Relaxed structures from a DFT study of a Si dangling bond (backed by two O and one Si) near the interface of SiO2 on Si(001) (model 2)

They can include metastable forms and reference structures, such as a clean host or a free molecule. Learned potentials proposed many of the starting structures, and made any amorphous part.

A reaction's end (ClH7O84Si167), relaxed in HSE06:
259
Lattice="12.1738 0 0 0 12.1738 0 0.0833 -0.0539 29.9199" pbc="T T T"
H 12.1 8.161 0.075
Si 9.049 6.939 0.235
Si 7.027 10.74 0.554
Si 4.107 5.251 0.687
O 7.836 7.919 0.696
Si 0.932 0.4 0.84
O 8.6 5.566 0.96
Si 10.053 3.004 1.117
O 3.895 6.799 1.091
Si 11.146 7.745 1.115
H 3.524 1.223 1.181
Si 0.012 4.094 1.241
O 2.046 11.425 1.173
Si 4.911 1.751 1.252
Si 10.912 11.633 1.289
O 2.99 9.097 1.909
Si 7.312 8.841 1.964
Si 6.155 0.045 2.23
Si 1.132 2.334 2.308
Si 8.737 4.586 2.262
Si 4.744 3.757 2.385
Si 3.547 7.652 2.437
Si 9.926 1.144 2.504
Si 12.048 6.064 2.485
Si 10.994 9.645 2.489
Si 2.517 10.56 2.475
Si 5.591 8.005 3.529
Si 6.74 4.268 3.555
Si 9.031 9.186 3.638
Si 4.36 11.492 3.628
Si 7.933 0.656 3.652
Si 2.959 3.002 3.687
Si 1.796 6.674 3.715
Si 10.275 5.456 3.844
Si 0.639 10.216 3.844
Si 11.653 1.811 3.888
Si 6.134 6.125 4.908
Si 3.684 1.162 4.98
Si 7.313 2.473 5.003
Si 4.944 9.716 5.033
Si 8.496 10.991 5.031
Si 2.395 4.835 5.057
Si 9.64 7.349 5.058
Si 0.054 12.104 5.137
Si 10.979 3.652 5.171
Si 1.227 8.425 5.181
Si 4.295 5.477 6.313
Si 1.902 0.561 6.42
Si 5.491 1.827 6.356
Si 9.119 3.028 6.433
Si 7.86 6.701 6.414
Si 11.505 7.884 6.44
Si 3.108 9.091 6.412
Si 6.71 10.359 6.415
Si 10.342 11.536 6.409
Si 0.625 4.269 6.494
Si 6.102 0.011 7.743
Si 4.89 3.658 7.718
Si 3.687 7.269 7.748
Si 9.747 1.188 7.764
Si 1.261 2.395 7.772
Si 8.508 4.869 7.766
Si 12.148 6.087 7.822
Si 7.285 8.529 7.773
Si 10.946 9.727 7.784
Si 2.49 10.919 7.777
Si 7.928 0.582 9.11
Si 11.596 1.77 9.113
Si 3.078 3.036 9.115
Si 6.697 4.245 9.123
Si 1.84 6.714 9.121
Si 5.471 7.916 9.132
Si 9.115 9.12 9.123
Si 0.63 10.33 9.114
Si 4.3 11.57 9.12
Si 10.324 5.458 9.154
Si 3.679 1.203 10.489
Si 7.296 2.385 10.463
Si 10.951 3.59 10.45
Si 2.453 4.874 10.451
Si 6.114 6.098 10.466
Si 9.735 7.319 10.483
Si 1.236 8.535 10.504
Si 4.88 9.756 10.487
Si 8.534 10.945 10.487
Si 0.034 12.129 10.508
Si 9.129 2.952 11.802
Si 0.607 4.241 11.767
Si 4.291 5.482 11.802
Si 7.92 6.737 11.842
Si 11.553 7.939 11.844
Si 6.704 10.37 11.836
Si 1.875 0.56 11.869
Si 5.494 1.786 11.865
Si 3.057 9.185 11.861
Si 10.372 11.503 11.861
Si 1.254 2.437 13.119
Si 8.519 4.826 13.062
Si 12.129 6.06 13.101
Si 3.715 7.334 13.124
Si 9.719 1.13 13.203
Si 4.913 3.658 13.159
Si 7.361 8.607 13.212
Si 10.988 9.724 13.31
Si 2.454 10.942 13.346
Si 6.043 12.122 13.264
Si 1.821 6.715 14.323
Si 11.607 1.794 14.434
Si 10.283 5.422 14.441
Si 3.085 3.033 14.471
Si 6.762 4.273 14.489
Si 5.533 7.969 14.512
Si 7.88 0.512 14.592
Si 9.143 9.173 14.693
Si 0.611 10.353 14.739
Si 4.289 11.487 14.763
Si 2.544 4.972 15.661
Si 7.416 2.459 15.812
Si 10.98 3.601 15.759
Si 6.378 6.2 15.781
Si 9.42 7.114 15.84
Si 3.667 1.286 15.935
Si 1.181 8.331 15.885
Si 12.159 0.147 15.999
Si 4.891 9.553 16.157
Si 8.495 10.982 16.162
O 7.887 6.657 16.406
Si 0.611 4.494 16.936
Si 4.243 6.013 16.976
Si 5.574 2.006 17.136
Si 11.526 7.303 17.058
Si 10.109 0.281 17.225
Si 9.354 2.615 17.163
Si 3.187 8.176 17.238
Si 1.795 0.928 17.322
O 12.126 5.869 17.571
Si 6.789 9.972 17.621
O 6.083 0.83 18.121
O 5.323 3.32 18.059
H 2.152 11.979 18.221
O 11.444 8.193 18.408
Si 1.464 3.012 18.495
O 9.133 3.403 18.611
Si 4.279 4.399 18.66
O 2.842 8.396 18.833
O 2.9 3.615 18.99
Si 5.998 11.679 19.02
O 8.978 7.765 19.229
H 5.007 9.162 19.2
O 9.907 10.157 19.172
Si 7.424 8.274 19.333
Si 10.469 11.659 19.386
O 6.392 7.016 19.477
Si 10.332 8.641 19.464
O 4.481 11.577 19.598
O 0.519 2.925 19.806
H 5.232 9.22 19.905
O 12.031 11.696 19.859
O 4.872 4.94 20.059
Si 8.917 3.262 20.214
O 6.988 11.829 20.282
Si 2.928 8.302 20.449
O 7.907 2.043 20.488
O 9.608 0.09 20.612
Si 5.42 6.346 20.623
O 2.278 0.074 20.812
O 10.333 2.942 20.91
O 4.132 7.3 20.913
O 11.041 8.616 20.898
Si 3.606 11.322 20.93
Si 8.106 0.536 21.021
O 8.261 4.539 20.971
O 1.49 7.841 21.018
O 3.193 9.771 21.049
Si 11.902 2.769 21.194
Si 0.708 12.118 21.181
Cl 7.377 9.074 21.253
Si 12.213 7.88 21.729
O 0.111 1.316 21.779
O 11.699 6.358 21.834
O 6.283 5.953 21.94
O 4.486 11.668 22.229
O 0.133 3.847 22.307
Si 7.349 4.78 22.305
O 0.621 10.983 22.298
H 7.958 0.421 22.472
O 6.622 3.393 22.745
Si 12.002 5.272 22.974
O 0.086 8.632 23.17
O 8.247 5.218 23.586
Si 12.208 10.204 23.564
O 4.987 1.542 23.705
O 1.136 5.781 23.747
Si 4.588 -0.015 23.756
O 10.703 10.744 23.815
O 10.807 5.272 24.041
Si 6.11 2.625 24.077
O 3.15 11.923 24.454
Si 9.409 4.784 24.632
O 5.708 11.367 24.593
O 9.522 3.172 24.762
O 8.198 10.623 24.789
O 7.31 1.852 24.855
O 0.972 10.482 24.86
O 5.444 3.725 25.04
O 3.222 5.232 25.037
O 5.607 6.337 24.968
O 6.318 8.861 24.974
Si 9.713 11.089 25.044
O 9.639 0.53 25.242
Si 1.64 5.404 25.217
Si 6.714 10.378 25.351
Si 8.813 1.907 25.465
Si 4.733 5.082 25.495
Si 2.377 10.978 25.501
O 0.971 3.98 25.644
Si 6.032 7.584 25.899
O 3.298 9.711 25.903
O 9.179 5.465 26.086
O 1.26 6.621 26.218
O 10.296 10.182 26.245
O 2.901 2.441 26.574
Si 1.374 2.909 26.797
O 7.351 7.232 26.76
O 0.439 1.563 26.857
O 4.826 7.889 26.929
O 2.12 11.752 26.891
O 8.756 2.208 27.048
O 6.643 10.548 26.979
O 4.736 5.125 27.11
H 3.617 2.63 27.185
Si 8.26 6.015 27.298
Si 3.717 8.988 27.297
O 12.008 8.507 27.517
Si 1.076 7.432 27.607
Si 11.115 9.876 27.591
Si 0.887 0.229 27.693
O 7.298 4.795 27.779
O 2.411 8.294 27.943
O 11.989 11.211 27.872
O 5.421 2.898 28.105
O 1.162 3.693 28.176
Si 5.763 4.488 28.161
O 5.478 0.276 28.3
O 4.418 10.028 28.335
Si 5.822 10.855 28.368
O 9.286 0.152 28.538
O 9.129 6.578 28.549
Si 8.862 1.712 28.564
O 0.904 6.28 28.749
O 9.998 9.787 28.783
Si 5.846 1.656 29.067
O 1.265 0.725 29.19
O 7.439 1.793 29.316
Si 1.299 4.795 29.324
O 9.847 2.651 29.431
O 5.47 5.115 29.61
Si 9.392 11.088 29.614
O 2.858 4.745 29.806

A reaction's end (ClH5O84Si167), relaxed in HSE06:
257
Lattice="12.1738 0 0 0 12.1738 0 0.0833 -0.0539 29.9199" pbc="T T T"
H 12.098 8.161 0.074
Si 9.047 6.941 0.233
Si 7.029 10.743 0.555
Si 4.108 5.253 0.685
O 7.834 7.922 0.695
Si 0.932 0.403 0.839
O 8.598 5.568 0.956
Si 10.053 3.006 1.114
O 3.892 6.801 1.09
Si 11.144 7.747 1.114
H 3.527 1.227 1.17
Si 4.914 1.754 1.247
Si 0.012 4.097 1.241
O 2.045 11.427 1.173
Si 10.911 11.637 1.287
O 2.986 9.099 1.909
Si 7.31 8.843 1.962
Si 6.153 0.047 2.23
Si 1.129 2.336 2.308
Si 8.734 4.588 2.258
Si 4.742 3.758 2.383
Si 3.543 7.653 2.436
Si 9.923 1.146 2.502
Si 12.045 6.066 2.485
Si 10.991 9.648 2.487
Si 2.514 10.561 2.475
Si 5.587 8.007 3.528
Si 6.738 4.27 3.553
Si 9.028 9.188 3.637
Si 4.357 11.495 3.628
Si 7.931 0.659 3.651
Si 2.957 3.004 3.686
Si 1.792 6.675 3.715
Si 10.27 5.457 3.842
Si 0.635 10.218 3.844
Si 11.649 1.813 3.887
Si 6.129 6.127 4.907
Si 3.679 1.164 4.981
Si 7.308 2.475 5.003
Si 4.939 9.717 5.033
Si 8.491 10.993 5.03
Si 2.39 4.836 5.057
Si 9.635 7.351 5.057
Si 0.048 12.105 5.137
Si 10.973 3.653 5.17
Si 1.221 8.426 5.181
Si 4.29 5.478 6.313
Si 1.896 0.562 6.421
Si 5.486 1.829 6.356
Si 9.112 3.03 6.433
Si 7.854 6.703 6.414
Si 11.498 7.885 6.44
Si 3.102 9.093 6.412
Si 6.705 10.361 6.415
Si 10.336 11.537 6.41
Si 0.618 4.27 6.493
Si 6.095 0.013 7.743
Si 4.882 3.659 7.718
Si 3.679 7.269 7.748
Si 9.74 1.19 7.766
Si 1.253 2.396 7.773
Si 8.499 4.871 7.767
Si 12.141 6.087 7.822
Si 7.278 8.531 7.773
Si 10.938 9.727 7.785
Si 2.482 10.92 7.777
Si 7.921 0.582 9.111
Si 11.587 1.774 9.116
Si 3.069 3.037 9.116
Si 6.688 4.247 9.125
Si 1.832 6.715 9.121
Si 5.463 7.917 9.132
Si 9.108 9.119 9.125
Si 0.621 10.331 9.114
Si 4.292 11.572 9.121
Si 10.316 5.459 9.154
Si 3.67 1.203 10.49
Si 7.287 2.386 10.463
Si 10.94 3.594 10.455
Si 2.443 4.874 10.452
Si 6.102 6.099 10.469
Si 9.726 7.317 10.486
Si 1.225 8.535 10.504
Si 4.87 9.757 10.487
Si 8.527 10.945 10.488
Si 12.197 12.13 10.508
Si 9.117 2.951 11.806
Si 0.596 4.249 11.771
Si 4.278 5.484 11.805
Si 7.911 6.732 11.844
Si 11.543 7.939 11.847
Si 6.695 10.37 11.836
Si 1.863 0.562 11.868
Si 5.485 1.789 11.864
Si 3.045 9.187 11.859
Si 10.364 11.502 11.864
Si 1.24 2.441 13.116
Si 8.502 4.821 13.07
Si 12.121 6.067 13.113
Si 3.696 7.337 13.127
Si 9.708 1.127 13.207
Si 4.904 3.659 13.161
Si 7.352 8.604 13.207
Si 10.98 9.723 13.315
Si 2.437 10.941 13.343
Si 6.035 12.124 13.261
Si 1.805 6.734 14.348
Si 11.598 1.792 14.434
Si 10.27 5.419 14.442
Si 3.068 3.045 14.465
Si 6.748 4.263 14.505
Si 5.523 7.963 14.5
Si 7.87 0.505 14.599
Si 9.132 9.167 14.693
Si 4.273 11.495 14.749
Si 0.602 10.348 14.75
Si 2.536 4.983 15.666
Si 7.404 2.442 15.832
Si 10.971 3.597 15.758
Si 6.36 6.2 15.786
Si 9.403 7.108 15.838
Si 3.645 1.294 15.918
Si 1.168 8.342 15.933
Si 12.148 0.144 15.999
Si 4.873 9.557 16.124
Si 8.484 10.97 16.167
O 7.871 6.657 16.408
Si 0.601 4.497 16.931
Si 4.228 6.027 16.99
Si 5.542 1.998 17.136
Si 11.493 7.298 17.079
Si 10.102 0.272 17.231
Si 9.353 2.608 17.169
Si 1.786 0.929 17.318
Si 3.208 8.209 17.26
O 12.109 5.866 17.573
Si 6.746 9.954 17.596
O 5.319 3.332 18.036
O 5.958 0.815 18.15
H 2.163 11.986 18.219
O 11.355 8.149 18.447
Si 1.457 3.014 18.485
O 9.154 3.401 18.618
Si 4.274 4.398 18.659
O 2.98 8.499 18.863
O 2.897 3.605 18.981
Si 5.988 11.636 19.009
O 9.888 10.166 19.199
O 8.878 7.809 19.318
Si 7.319 8.306 19.341
O 6.29 7.045 19.438
Si 10.475 11.66 19.395
Si 10.265 8.641 19.506
O 4.509 11.393 19.621
O 0.512 2.946 19.797
O 12.042 11.687 19.853
O 4.868 4.919 20.065
Si 8.934 3.262 20.221
O 7.029 11.835 20.22
O 7.912 2.053 20.49
Si 2.944 8.309 20.472
O 9.628 0.11 20.624
Si 5.393 6.337 20.623
O 2.31 0.016 20.798
O 10.344 2.93 20.925
O 4.096 7.261 20.941
O 1.459 7.87 20.937
O 10.993 8.607 20.931
Si 8.113 0.539 21.004
O 8.282 4.544 20.973
Si 3.636 11.262 20.968
Si 11.918 2.767 21.194
Cl 7.102 9.123 21.232
O 3.228 9.723 21.177
Si 0.736 12.104 21.168
Si 12.21 7.881 21.708
O 0.161 1.315 21.757
O 11.728 6.349 21.816
O 6.298 5.959 21.916
O 4.521 11.698 22.235
O 0.145 3.84 22.313
Si 7.358 4.787 22.298
O 0.624 10.982 22.293
H 7.932 0.404 22.45
O 6.625 3.402 22.74
Si 12.014 5.272 22.968
O 0.115 8.625 23.153
O 8.249 5.224 23.584
Si 12.22 10.194 23.557
O 4.989 1.561 23.727
O 1.145 5.78 23.747
Si 4.601 0.001 23.768
O 10.711 10.725 23.812
O 10.811 5.285 24.026
Si 6.123 2.638 24.078
O 3.157 11.923 24.45
Si 9.418 4.791 24.625
O 5.718 11.386 24.611
O 7.329 1.86 24.844
O 9.539 3.18 24.755
O 8.207 10.63 24.794
O 0.981 10.476 24.853
O 5.473 3.743 25.046
O 3.229 5.22 25.036
O 5.6 6.354 24.962
O 6.321 8.875 24.977
Si 9.725 11.09 25.038
O 9.658 0.534 25.225
Si 1.647 5.403 25.217
Si 6.723 10.388 25.359
Si 8.832 1.911 25.454
Si 4.742 5.092 25.494
Si 2.384 10.977 25.497
O 0.974 3.98 25.645
Si 6.036 7.595 25.897
O 3.306 9.713 25.903
O 9.187 5.468 26.081
O 1.273 6.621 26.218
O 10.305 10.19 26.246
O 2.902 2.437 26.582
O 7.358 7.234 26.75
Si 1.375 2.91 26.798
O 0.441 1.563 26.857
O 4.837 7.899 26.936
O 2.122 11.752 26.885
O 8.773 2.207 27.038
O 6.654 10.552 26.987
O 4.743 5.138 27.109
H 3.619 2.643 27.186
Si 8.266 6.018 27.292
Si 3.723 8.994 27.299
O 12.014 8.508 27.515
Si 1.084 7.434 27.605
Si 11.122 9.878 27.591
Si 0.893 0.229 27.692
O 7.303 4.799 27.776
O 2.418 8.297 27.943
O 11.997 11.211 27.877
O 5.422 2.906 28.102
O 1.16 3.695 28.177
Si 5.768 4.496 28.16
O 5.481 0.283 28.297
O 4.42 10.037 28.336
Si 5.825 10.862 28.371
O 9.288 0.152 28.535
O 9.131 6.583 28.545
Si 8.869 1.714 28.556
O 0.91 6.283 28.749
O 10.002 9.787 28.782
Si 5.851 1.663 29.062
O 1.272 0.727 29.189
O 7.444 1.802 29.304
Si 1.301 4.797 29.324
O 9.853 2.65 29.427
O 5.474 5.12 29.61
Si 9.394 11.089 29.611
O 2.862 4.745 29.801
